Relaxed surfaces of MnNaW2O8 (P-1)

Miller indices refer to the conventional cell with roughly a = 9.9 Å, b = 5.8 Å, c = 4.9 Å, alpha = 91.0°, beta = 91.0°, gamma = 86.5°. A slab's termination, or an adsorbate's site, needn't be the most stable one. Unless it was free, the lattice is the bulk crystal's, which may come from another functional.

A (010) slab with OH added as an adsorbate (1 H, 4 Mn, 4 Na, 33 O and 8 W atoms, net moment 1 μB), relaxed in r2SCAN with the first 16 atoms held:
50
Lattice="4.9326 0 0 0.193 9.8484 0 0 0 25.1863" pbc="T T F"
O 3.198 3.408 6.064
O 4.365 6.354 6.179
O 4.734 1.077 6.379
Na 1.348 4.888 6.52
O 2.794 8.653 6.456
Mn 1.384 9.804 6.923
W 3.809 2.37 7.299
W 3.749 7.416 7.392
O 2.244 1.272 7.648
O 0.367 8.491 7.753
O 0.373 3.319 7.894
O 2.249 6.451 8.005
O 2.837 3.247 8.869
O 4.711 6.501 8.984
O 4.73 1.214 9.109
O 2.869 8.516 9.241
W 1.293 2.339 9.446
W 1.323 7.361 9.541
Na 3.747 4.836 10.268
Mn 3.861 9.79 10.332
O 2.16 1.035 10.487
O 0.688 3.434 10.635
O 0.483 8.701 10.602
O 1.876 6.247 10.725
O 3.065 3.369 12.005
O 4.479 0.918 12.054
O 4.329 6.226 12.077
O 2.867 8.623 12.189
Mn 1.325 9.681 12.286
Na 1.224 4.801 12.542
W 3.584 2.187 13.14
W 3.778 7.363 13.256
O 2.029 1.111 13.427
O 0.379 8.431 13.531
O 0.179 3.055 13.752
O 2.253 6.424 13.849
O 2.65 3.131 14.718
O 4.725 6.386 14.799
O 4.468 1.042 14.939
O 2.881 8.491 15.041
W 1.155 2.19 15.315
W 1.305 7.357 15.362
Na 3.651 4.781 16.106
Mn 3.845 9.774 16.096
O 2.057 0.925 16.237
O 0.324 8.606 16.282
O 0.54 3.267 16.506
O 1.905 6.333 16.614
O 4.114 0.649 17.656
H 0.062 0.338 17.909

A (010) slab with O added as an adsorbate (4 Mn, 4 Na, 33 O and 8 W atoms), relaxed in r2SCAN with the first 16 atoms held:
49
Lattice="4.9326 0 0 0.193 9.8484 0 0 0 25.1863" pbc="T T F"
O 3.198 3.408 6.064
O 4.365 6.354 6.179
O 4.734 1.077 6.379
Na 1.348 4.888 6.52
O 2.794 8.653 6.456
Mn 1.384 9.804 6.923
W 3.809 2.37 7.299
W 3.749 7.416 7.392
O 2.244 1.272 7.648
O 0.367 8.491 7.753
O 0.373 3.319 7.894
O 2.249 6.451 8.005
O 2.837 3.247 8.869
O 4.711 6.501 8.984
O 4.73 1.214 9.109
O 2.869 8.516 9.241
W 1.299 2.326 9.448
W 1.318 7.369 9.542
Na 3.757 4.833 10.219
Mn 3.856 9.789 10.345
O 2.15 1.024 10.501
O 0.696 3.43 10.627
O 0.47 8.689 10.616
O 1.868 6.247 10.72
O 3.13 3.363 11.925
O 4.468 0.886 12.056
O 4.266 6.155 12.096
O 2.792 8.566 12.245
Mn 1.27 9.648 12.366
Na 1.259 4.796 12.451
W 3.654 2.259 13.133
W 3.671 7.268 13.274
O 2.06 1.151 13.472
O 0.264 8.373 13.566
O 0.29 3.13 13.682
O 2.149 6.338 13.881
O 2.783 3.183 14.608
O 4.618 1.072 14.808
O 4.608 6.322 14.853
O 2.743 8.365 15.031
W 1.228 2.204 15.217
W 1.178 7.284 15.419
Mn 3.811 9.688 15.736
O 2.176 0.984 16.131
Na 3.508 4.746 16.166
O 0.265 8.607 16.307
O 1.202 3.684 16.447
O 4.975 2.813 16.616
O 1.807 6.338 16.711

A (010) slab with O added as an adsorbate (4 Mn, 4 Na, 33 O and 8 W atoms, net moment 2 μB), relaxed in r2SCAN with the first 16 atoms held:
49
Lattice="4.9326 0 0 0.193 9.8484 0 0 0 25.1863" pbc="T T F"
O 3.198 3.408 6.064
O 4.365 6.354 6.179
O 4.734 1.077 6.379
Na 1.348 4.888 6.52
O 2.794 8.653 6.456
Mn 1.384 9.804 6.923
W 3.809 2.37 7.299
W 3.749 7.416 7.392
O 2.244 1.272 7.648
O 0.367 8.491 7.753
O 0.373 3.319 7.894
O 2.249 6.451 8.005
O 2.837 3.247 8.869
O 4.711 6.501 8.984
O 4.73 1.214 9.109
O 2.869 8.516 9.241
W 1.293 2.338 9.446
W 1.326 7.359 9.541
Na 3.748 4.827 10.25
Mn 3.863 9.793 10.341
O 2.161 1.033 10.48
O 0.686 3.431 10.635
O 0.486 8.701 10.61
O 1.881 6.245 10.722
O 3.058 3.355 11.979
O 4.343 6.2 12.041
O 4.461 0.902 12.08
O 2.869 8.605 12.201
Mn 1.314 9.672 12.28
Na 1.226 4.775 12.548
W 3.547 2.199 13.148
W 3.796 7.332 13.222
O 2.004 1.088 13.4
O 0.374 8.389 13.519
O 0.154 3.037 13.752
O 2.26 6.429 13.834
O 2.621 3.133 14.681
O 4.711 6.303 14.775
O 4.433 1.044 15.072
O 2.931 8.399 15.146
W 1.117 2.178 15.32
W 1.277 7.242 15.375
O 2.051 0.912 16.136
Mn 3.793 9.647 16.085
Na 3.651 4.719 16.19
O 0.389 8.56 16.199
O 0.549 3.235 16.557
O 1.857 6.204 16.623
O 3.761 9.68 17.659

A (010) slab with O2H added as an adsorbate (1 H, 4 Mn, 4 Na, 34 O and 8 W atoms, net moment 1 μB), relaxed in r2SCAN with the first 16 atoms held:
51
Lattice="4.9326 0 0 0.193 9.8484 0 0 0 25.1863" pbc="T T F"
O 3.198 3.408 6.064
O 4.365 6.354 6.179
O 4.734 1.077 6.379
Na 1.348 4.888 6.52
O 2.794 8.653 6.456
Mn 1.384 9.804 6.923
W 3.809 2.37 7.299
W 3.749 7.416 7.392
O 2.244 1.272 7.648
O 0.367 8.491 7.753
O 0.373 3.319 7.894
O 2.249 6.451 8.005
O 2.837 3.247 8.869
O 4.711 6.501 8.984
O 4.73 1.214 9.109
O 2.869 8.516 9.241
W 1.294 2.337 9.445
W 1.324 7.364 9.54
Na 3.746 4.837 10.253
Mn 3.863 9.791 10.335
O 2.16 1.034 10.487
O 0.689 3.431 10.635
O 0.485 8.707 10.6
O 1.878 6.25 10.722
O 3.077 3.377 12.001
O 4.327 6.232 12.046
O 4.485 0.926 12.061
O 2.869 8.633 12.183
Mn 1.325 9.685 12.287
Na 1.221 4.799 12.517
W 3.595 2.203 13.143
W 3.772 7.353 13.237
O 2.039 1.125 13.419
O 0.371 8.424 13.521
O 0.187 3.082 13.76
O 2.244 6.412 13.817
O 2.66 3.141 14.716
O 4.718 6.365 14.769
O 4.496 1.05 14.945
O 2.869 8.454 15.034
W 1.164 2.18 15.299
W 1.3 7.331 15.347
Na 3.684 4.768 16.087
Mn 3.852 9.734 16.075
O 2.087 0.917 16.202
O 0.315 8.574 16.27
O 0.55 3.196 16.555
O 1.894 6.287 16.585
O 3.981 0.647 17.724
H 0.71 1.197 18.339
O 0.222 0.356 18.406

A (010) slab with O2H added as an adsorbate (1 H, 4 Mn, 4 Na, 34 O and 8 W atoms, net moment 1 μB), relaxed in r2SCAN with the first 16 atoms held:
51
Lattice="4.9326 0 0 0.193 9.8484 0 0 0 25.1863" pbc="T T F"
O 3.198 3.408 6.064
O 4.365 6.354 6.179
O 4.734 1.077 6.379
Na 1.348 4.888 6.52
O 2.794 8.653 6.456
Mn 1.384 9.804 6.923
W 3.809 2.37 7.299
W 3.749 7.416 7.392
O 2.244 1.272 7.648
O 0.367 8.491 7.753
O 0.373 3.319 7.894
O 2.249 6.451 8.005
O 2.837 3.247 8.869
O 4.711 6.501 8.984
O 4.73 1.214 9.109
O 2.869 8.516 9.241
W 1.294 2.338 9.446
W 1.325 7.365 9.539
Na 3.749 4.83 10.264
Mn 3.865 9.795 10.335
O 2.16 1.035 10.488
O 0.692 3.434 10.635
O 0.488 8.709 10.604
O 1.88 6.251 10.723
O 3.076 3.356 12.011
O 4.486 0.923 12.068
O 4.334 6.215 12.065
O 2.878 8.631 12.157
Mn 1.328 9.693 12.279
Na 1.24 4.799 12.519
W 3.599 2.195 13.167
W 3.772 7.368 13.222
O 2.032 1.107 13.434
O 0.376 8.418 13.517
O 0.192 3.109 13.748
O 2.249 6.43 13.825
O 2.643 3.124 14.717
O 4.712 6.382 14.798
O 4.498 1.057 14.937
O 2.883 8.47 14.983
W 1.12 2.173 15.284
W 1.284 7.338 15.351
Na 3.646 4.774 16.072
Mn 3.775 9.662 16.1
O 2.09 0.945 16.267
O 0.37 8.626 16.278
O 0.499 3.209 16.513
O 1.911 6.313 16.587
H 1.824 0.47 17.936
O 3.599 9.371 17.922
O 2.473 9.731 18.593

A (010) slab with O2H added as an adsorbate (1 H, 4 Mn, 4 Na, 34 O and 8 W atoms, net moment 1 μB), relaxed in r2SCAN with the first 16 atoms held:
51
Lattice="4.9326 0 0 0.193 9.8484 0 0 0 25.1863" pbc="T T F"
O 3.198 3.408 6.064
O 4.365 6.354 6.179
O 4.734 1.077 6.379
Na 1.348 4.888 6.52
O 2.794 8.653 6.456
Mn 1.384 9.804 6.923
W 3.809 2.37 7.299
W 3.749 7.416 7.392
O 2.244 1.272 7.648
O 0.367 8.491 7.753
O 0.373 3.319 7.894
O 2.249 6.451 8.005
O 2.837 3.247 8.869
O 4.711 6.501 8.984
O 4.73 1.214 9.109
O 2.869 8.516 9.241
W 1.293 2.339 9.446
W 1.325 7.358 9.541
Na 3.749 4.833 10.271
Mn 3.861 9.79 10.332
O 2.16 1.033 10.481
O 0.686 3.432 10.636
O 0.484 8.698 10.609
O 1.877 6.245 10.724
O 3.056 3.355 11.994
O 4.466 0.906 12.055
O 4.33 6.217 12.083
O 2.863 8.609 12.193
Mn 1.316 9.67 12.281
Na 1.223 4.793 12.546
W 3.566 2.18 13.139
W 3.778 7.359 13.259
O 2.003 1.095 13.411
O 0.378 8.412 13.545
O 0.153 3.06 13.747
O 2.261 6.405 13.864
O 2.615 3.113 14.698
O 4.735 6.361 14.807
O 4.447 1.023 14.94
O 2.888 8.465 15.042
W 1.117 2.155 15.298
W 1.306 7.331 15.375
Na 3.632 4.741 16.032
Mn 3.81 9.739 16.117
O 2.05 0.909 16.202
O 0.334 8.583 16.293
O 0.493 3.204 16.514
O 1.915 6.318 16.636
O 4.108 0.634 17.73
O 3.555 9.322 18.108
H 4.268 8.669 18.256

A (010) slab (4 Mn, 4 Na, 32 O and 8 W atoms), relaxed in r2SCAN with the first 16 atoms held:
48
Lattice="4.9326 0 0 0.193 9.8484 0 0 0 25.1863" pbc="T T F"
O 3.198 3.408 6.064
O 4.365 6.354 6.179
O 4.734 1.077 6.379
Na 1.348 4.888 6.52
O 2.794 8.653 6.456
Mn 1.384 9.804 6.923
W 3.809 2.37 7.299
W 3.749 7.416 7.392
O 2.244 1.272 7.648
O 0.367 8.491 7.753
O 0.373 3.319 7.894
O 2.249 6.451 8.005
O 2.837 3.247 8.869
O 4.711 6.501 8.984
O 4.73 1.214 9.109
O 2.869 8.516 9.241
W 1.299 2.33 9.446
W 1.32 7.368 9.542
Na 3.748 4.83 10.23
Mn 3.866 9.793 10.339
O 2.166 1.033 10.486
O 0.692 3.431 10.627
O 0.479 8.695 10.621
O 1.87 6.242 10.715
O 3.105 3.364 11.977
O 4.497 0.912 12.07
O 4.284 6.175 12.065
O 2.811 8.574 12.204
Mn 1.304 9.663 12.351
Na 1.225 4.778 12.462
W 3.656 2.238 13.15
W 3.677 7.278 13.245
O 2.105 1.092 13.449
O 0.249 8.391 13.579
O 0.264 3.106 13.709
O 2.138 6.359 13.822
O 2.726 3.156 14.688
O 4.602 6.289 14.799
O 4.607 1.117 14.94
O 2.734 8.336 15.042
W 1.225 2.192 15.301
W 1.166 7.238 15.39
Mn 3.783 9.652 15.773
O 2.179 0.953 16.237
Na 3.628 4.718 16.172
O 0.243 8.533 16.309
O 0.609 3.254 16.513
O 1.778 6.202 16.626
